Relaxed structures: Fm-3m PbS(100) on R-3m NaRhO2(10-14)

2 cells of PbS(100) on 2 of NaRhO2(10-14), with [010] along [20-2-1]; the film is strained by +4.7% and +4.3% in the plane and −1.3% along its normal. The learned potential PET-MAD placed the film on the substrate, for up to three pairs of terminations. DFT then relaxed up to 6 Å on each side of the interface, with the rest of the substrate held and the rest of the film rigid, and the same atoms of each slab alone.

The interface (18 Na, 36 O, 16 Pb, 18 Rh and 16 S atoms), relaxed in r2SCAN+rVV10:
104
Lattice="0 6.1989 0 -6.2216 0 0 0 0 53.76" pbc="T T F"
Na -3.113 6.116 6.545
Na -0.003 6.116 6.545
O -4.672 1.681 6.581
O -1.561 1.681 6.581
Rh -3.118 2.977 6.709
Rh -0.007 2.977 6.709
O -4.673 4.363 6.798
O -1.562 4.363 6.798
O -3.113 3.203 8.695
O -0.002 3.203 8.695
Na -4.669 1.426 8.85
Na -1.558 1.426 8.85
Rh -4.669 4.56 8.855
Rh -1.559 4.56 8.855
O -3.114 5.905 8.979
O -0.003 5.905 8.979
O -4.667 4.761 10.931
O -1.556 4.761 10.931
Rh -3.112 6.125 11.041
Rh -0.001 6.125 11.041
Na -3.111 3.026 11.051
Na -0.001 3.026 11.051
O -4.666 1.29 11.166
O -1.555 1.29 11.166
O -3.111 0.134 13.09
O 0 0.134 13.09
Rh -4.666 1.493 13.226
Rh -1.555 1.493 13.226
Na -4.666 4.592 13.226
Na -1.555 4.592 13.226
O -3.111 2.852 13.362
O 0 2.852 13.362
O -4.666 1.695 15.286
O -1.555 1.695 15.286
Rh -3.111 3.054 15.422
Rh 0 3.054 15.422
Na -3.111 6.153 15.422
Na 0 6.153 15.422
O -4.666 4.413 15.558
O -1.555 4.413 15.558
O -3.111 3.256 17.482
O 0 3.256 17.482
Na -4.666 1.516 17.617
Na -1.555 1.516 17.617
Rh -4.666 4.615 17.617
Rh -1.555 4.615 17.617
O -3.111 5.974 17.753
O 0 5.974 17.753
O -4.665 4.815 19.672
O -1.556 4.817 19.675
Na -3.107 3.065 19.824
Na -0.002 3.066 19.819
Rh -3.11 6.175 19.811
Rh 0 6.176 19.81
O -1.553 1.333 19.945
O -4.668 1.335 19.954
O -3.111 0.164 21.864
O 0 0.174 21.857
Rh -4.659 1.514 22.028
Rh -1.563 1.516 22.032
Na -4.676 4.598 21.982
Na -1.541 4.602 22.011
O -3.106 2.851 22.236
O -0.002 2.879 22.21
O -4.619 1.627 24.076
O -1.61 1.615 24.064
Na -6.193 6.141 24.148
O -4.739 4.314 24.235
Na -3.107 5.992 24.159
Rh -6.219 2.886 24.284
Rh -3.129 3.073 24.313
O -1.496 4.33 24.32
S -0.067 1.892 26.568
Pb -0.573 4.535 26.627
S -3.212 3.86 26.669
Pb -3.647 1.289 26.775
Pb -0.384 1.494 29.583
Pb -3.711 4.262 29.633
S -3.764 1.381 29.657
S -0.315 4.266 29.689
Pb -3.582 1.286 32.542
S -0.471 1.286 32.542
S -3.582 4.385 32.542
Pb -0.471 4.385 32.542
S -3.582 1.286 35.475
Pb -0.471 1.286 35.475
Pb -3.582 4.385 35.475
S -0.471 4.385 35.475
Pb -3.582 1.286 38.409
S -0.471 1.286 38.409
S -3.582 4.385 38.409
Pb -0.471 4.385 38.409
S -3.582 1.286 41.342
Pb -0.471 1.286 41.342
Pb -3.582 4.385 41.342
S -0.471 4.385 41.342
S -0.396 1.15 44.506
Pb -3.581 1.291 44.459
S -3.507 4.25 44.506
Pb -0.47 4.39 44.459
S -3.435 1.08 47.194
Pb -0.568 1.363 47.231
S -0.324 4.179 47.194
Pb -3.678 4.462 47.231

The strained slab of Fm-3m PbS(100) alone (16 Pb and 16 S atoms), relaxed in r2SCAN+rVV10:
32
Lattice="0 6.1989 0 -6.2216 0 0 0 0 33.6" pbc="T T F"
Pb -3.714 1.137 6.555
S -0.273 1.06 6.581
Pb -0.602 4.517 6.557
S -3.384 4.593 6.581
Pb -0.527 1.343 9.339
S -3.472 1.392 9.303
Pb -3.636 4.313 9.338
S -0.359 4.263 9.306
Pb -3.582 1.282 12.405
S -0.471 1.282 12.405
S -3.582 4.382 12.405
Pb -0.471 4.382 12.405
S -3.582 1.282 15.338
Pb -0.471 1.282 15.338
Pb -3.582 4.382 15.338
S -0.471 4.382 15.338
Pb -3.582 1.282 18.271
S -0.471 1.282 18.271
S -3.582 4.382 18.271
Pb -0.471 4.382 18.271
S -3.582 1.282 21.204
Pb -0.471 1.282 21.204
Pb -3.582 4.382 21.204
S -0.471 4.382 21.204
Pb -3.581 1.287 24.321
Pb -0.47 4.387 24.321
S -0.396 1.147 24.368
S -3.507 4.246 24.368
S -3.434 1.076 27.056
Pb -0.567 1.359 27.093
S -0.324 4.176 27.056
Pb -3.678 4.459 27.093
